Relaxed crystal structures

Sc2Al2Te5 (P63/mmc), relaxed in r2SCAN+D4:
{"group": "P6_3/mmc", "cell": {"a": 4.191, "c": 35.217}, "sites": [["Te", "4f", "1/3", "2/3", 0.0503], ["Al", "4f", "2/3", "1/3", 0.0829], ["Te", "4f", "2/3", "1/3", 0.1561], ["Sc", "4e", 0, 0, 0.2021], ["Te", "2c", "1/3", "2/3", 0.25]]}

YbAl2GeTe5 (R3m), relaxed in r2SCAN+D4:
{"group": "R3m", "cell": {"a": 4.265, "c": 53.766}, "sites": [["Te", "3a", 0, 0, 0.6667], ["Al", "3a", 0, 0, 0.0211], ["Te", "3a", 0, 0, 0.068], ["Yb", "3a", 0, 0, 0.4344], ["Te", "3a", 0, 0, 0.8027], ["Ge", "3a", 0, 0, 0.1692], ["Te", "3a", 0, 0, 0.5317], ["Al", "3a", 0, 0, 0.5791], ["Te", "3a", 0, 0, 0.9335]]}

GaSbTe (Pbam), relaxed in r2SCAN+D4:
{"group": "Pbam", "cell": {"a": 16.698, "b": 10.999, "c": 4.12}, "sites": [["Te", "4h", 0.1119, 0.4501, 0.5], ["Ga", "4g", 0.1341, 0.601, 0], ["Te", "4g", 0.2854, 0.6691, 0], ["Ga", "4h", 0.2537, 0.8181, 0.5], ["Sb", "4h", 0.1088, 0.9213, 0.5], ["Sb", "4g", 0.033, 0.7845, 0]]}

Ga6ThTe8 (P-3m1), relaxed in r2SCAN+D4:
{"group": "P-3m1", "cell": {"a": 8.287, "c": 8}, "sites": [["Th", "1b", 0, 0, 0.5], ["Ga", "6i", 0.5, 0.5, 0.6499], ["Te", "6i", 0.1589, 0.8411, 0.7814], ["Te", "2d", "1/3", "2/3", 0.1975]]}

Ga6ThTe8 (P63/mmc), relaxed in r2SCAN+D4:
{"group": "P6_3/mmc", "cell": {"a": 8.193, "c": 16.539}, "sites": [["Th", "2c", "1/3", "2/3", 0.25], ["Ga", "12k", 0.8287, 0.6574, 0.1767], ["Te", "12k", 0.1737, 0.3474, 0.1138], ["Te", "4f", "2/3", "1/3", 0.0946]]}

HfSiTe (P4/ncc), relaxed in r2SCAN+D4:
{"group": "P4/ncc", "origin": 2, "cell": {"a": 8.138, "c": 21.56}, "sites": [["Si", "4b", 0.75, 0.25, 0], ["Si", "16g", 0.4501, 0.3501, -0.0001], ["Hf", "4c", 0.25, 0.25, 0.0967], ["Hf", "16g", 0.65, 0.4505, 0.0972], ["Te", "4c", 0.25, 0.25, 0.8368], ["Te", "16g", 0.6511, 0.4505, 0.8387]]}

TiSiTe (P4/ncc), relaxed in r2SCAN+D4:
{"group": "P4/ncc", "origin": 2, "cell": {"a": 7.894, "c": 20.678}, "sites": [["Si", "4b", 0.75, 0.25, 0], ["Si", "16g", 0.45, 0.35, -0.0002], ["Ti", "4c", 0.25, 0.25, 0.0958], ["Ti", "16g", 0.6499, 0.4506, 0.0964], ["Te", "4c", 0.25, 0.25, 0.8382], ["Te", "16g", 0.6513, 0.4504, 0.8406]]}

HfSiTe (I4/mmm), relaxed in r2SCAN+D4:
{"group": "I4/mmm", "cell": {"a": 3.641, "c": 20.657}, "sites": [["Si", "4c", 0, 0.5, 0], ["Hf", "4e", 0, 0, 0.0996], ["Te", "4e", 0, 0, 0.3306]]}

HfSiTe (P-3m1), relaxed in r2SCAN+D4:
{"group": "P-3m1", "cell": {"a": 3.922, "c": 10.45}, "sites": [["Hf", "2c", 0, 0, 0.1668], ["Si", "2d", "1/3", "2/3", 0.9901], ["Te", "2d", "1/3", "2/3", 0.3405]]}
